Relaxed structures from a DFT study of gaseous WOI; name: iodooxotungsten

They can include metastable forms and fragments. An ion may have rearranged or come apart. Learned potentials proposed many of the starting structures.

The neutral form of WOI (1 I, 1 O and 1 W atoms, quartet), relaxed in ωB97X-D3(BJ):
3
pbc="F F F"
W 0.214 -0.493 0.27
O 1.77 0.083 0.551
I -1.984 0.41 -0.821

The cation of WOI (1 I, 1 O and 1 W atoms, charge +1, triplet), relaxed in ωB97X-D3(BJ):
3
pbc="F F F"
W 0.066 -0.753 0.338
O 1.507 0.021 0.488
I -1.573 0.732 -0.826

The anion of WOI (1 I, 1 O and 1 W atoms, charge -1, triplet), relaxed in ωB97X-D3(BJ):
3
pbc="F F F"
W 0.257 -0.273 0.319
O 1.9 0.133 0.557
I -2.157 0.14 -0.876
